Triclinic NiV2F12 from first principles

The starting structure is a guess, made by putting other elements into another crystal's structure, and relaxing or resizing it with learned potentials.

How was it computed?
r2SCAN+rVV10: meta-GGA DFT (our DFT code), gave the structure
HSE06: hybrid DFT (VASP), at the r2SCAN+rVV10 geometry
rVV10: plane-wave DFT (our DFT code), relaxed for itself

Computing times, on virtual CPUs of a shared AMD EPYC server
Method | k-points | One run
r2SCAN+rVV10 (our DFT code) | 6×6×3 | 96 s on 2 CPUs
r2SCAN+rVV10 (VASP) | 6×6×3 | not given
rVV10 (our DFT code) | 6×6×3 | 2.3 min on 1 CPU
r2SCAN (our DFT code) | 6×6×3 | 77 s on 4 CPUs
HISS (our DFT code) | 3×3×2 | 2.6 min on 1 CPU
HSE06 (VASP) | 3×3×2 | not given
PBEsol+DMFT (w2dynamics) | 8×8×4 | not given
One run is the wall time to compute the 15-atom cell from scratch, at fixed geometry with those k-points, plus any analysis of its bands, orbitals and charges, which differs between methods. Semilocal runs correct the energies, forces and stresses of HISS (our DFT code) and HSE06 (VASP) for a coarse k-mesh, and a single run's time leaves them out. DMFT's k-points and times are for primitive cells, which can have fewer atoms, and one run covers its bands and all the iterations of its loop.

The HSE06 k-mesh is coarse, which can put its gap about 0.05 eV off. The spins were started parallel, and another order may lie lower.

Where are the atoms?
The crystal is triclinic (P-1). Its primitive cell in fractional coordinates:
a, b, c = 4.788, 5.154, 8.427 Å; α, β, γ = 74.36°, 89.73°, 62.83°
F 0.0236 0.271 0.4337
F 0.9764 0.729 0.5663
F 0.0041 0.7349 0.8684
F 0.9959 0.2651 0.1316
F 0.0702 0.2646 0.8038
F 0.9298 0.7354 0.1962
F 0.4388 0.741 0.708
F 0.5612 0.259 0.292
F 0.4604 0.7398 0.0652
F 0.5396 0.2602 0.9348
F 0.4805 0.7344 0.3624
F 0.5195 0.2656 0.6376
V 0.2618 0.5112 0.7364
V 0.7382 0.4888 0.2636
Ni 0 0 0

What is known of its stability?
At 0 K, rVV10 finds no imaginary vibration at the zone centre.

What does the calculation predict?
Property | r2SCAN+rVV10 | HSE06 | rVV10
Band gap (eV) | 1.44 | 3.28 | 1.06
Formation energy (eV/atom) | −2.836 | n/a | −2.642
Spin moment per atom (μB) | 0.13 | 0.13 | 0.13
Volume per atom (Å³) | 11.76 | n/a | 12.35

In r2SCAN+rVV10 the valence edge is mainly Ni d; the conduction edge is mainly V d. Dynamical mean-field theory (PBEsol+DMFT in w2dynamics; U = 8.9 eV and J = 0.93 eV on Ni d; a static U of 12 eV on F p) describes the paramagnet at 600 K. Such results depend on U and J, and a gap is typically 0.6 eV off. The paramagnet is an insulator, whose states are 76% Ni d just below the gap and 0% just above. It has a gap of about 2.9 eV and unscreened d moments of up to 1.9 μB.